Relaxed crystal structures

Lu6MnSb2 (P-62m), relaxed in r2SCAN:
{"group": "P-62m", "cell": {"a": 7.919, "c": 4.24}, "sites": [["Lu", "3f", 0.3968, 0, 0], ["Lu", "3g", 0.7623, 0, 0.5], ["Mn", "1a", 0, 0, 0], ["Sb", "2d", "1/3", "2/3", 0.5]]}

Lu6MnAs2 (P-62m), relaxed in r2SCAN:
{"group": "P-62m", "cell": {"a": 7.61, "c": 4.164}, "sites": [["Lu", "3f", 0.4069, 0, 0], ["Lu", "3g", 0.754, 0, 0.5], ["Mn", "1a", 0, 0, 0], ["As", "2d", "1/3", "2/3", 0.5]]}

Lu6Mn2Fe (P-62m), relaxed in r2SCAN:
{"group": "P-62m", "cell": {"a": 8.225, "c": 3.64}, "sites": [["Lu", "3f", 0.4014, 0, 0], ["Lu", "3g", 0.7524, 0, 0.5], ["Fe", "1a", 0, 0, 0], ["Mn", "2d", "1/3", "2/3", 0.5]]}

Lu6FeGe2 (P-62m), relaxed in r2SCAN:
{"group": "P-62m", "cell": {"a": 7.581, "c": 4.183}, "sites": [["Lu", "3f", 0.4082, 0, 0], ["Lu", "3g", 0.7529, 0, 0.5], ["Fe", "1a", 0, 0, 0], ["Ge", "2d", "1/3", "2/3", 0.5]]}

Lu6MnGe2 (P-62m), relaxed in r2SCAN:
{"group": "P-62m", "cell": {"a": 7.608, "c": 4.258}, "sites": [["Lu", "3f", 0.4071, 0, 0], ["Lu", "3g", 0.7451, 0, 0.5], ["Mn", "1a", 0, 0, 0], ["Ge", "2d", "1/3", "2/3", 0.5]]}

Lu6VSb2 (Cmcm), relaxed in r2SCAN:
{"group": "Cmcm", "cell": {"a": 4.305, "b": 47.746, "c": 4.472}, "sites": [["Lu", "4c", 0, 0.0242, 0.25], ["Lu", "4c", 0, 0.1911, 0.25], ["Lu", "4c", 0, 0.3616, 0.25], ["Lu", "4c", 0, 0.58, 0.25], ["Lu", "4c", 0, 0.7498, 0.25], ["Lu", "4c", 0, 0.9239, 0.25], ["V", "4c", 0, 0.4756, 0.25], ["Sb", "4c", 0, 0.1274, 0.25], ["Sb", "4c", 0, 0.2985, 0.25]]}

Lu6VSb2 (P-6), relaxed in r2SCAN:
{"group": "P-6", "cell": {"a": 8.227, "c": 3.989}, "sites": [["Lu", "3j", 0.4053, 0.0084, 0], ["Lu", "3k", 0.7303, 0.0026, 0.5], ["Sb", "1a", 0, 0, 0], ["Sb", "1d", "1/3", "2/3", 0.5], ["V", "1f", "2/3", "1/3", 0.5]]}
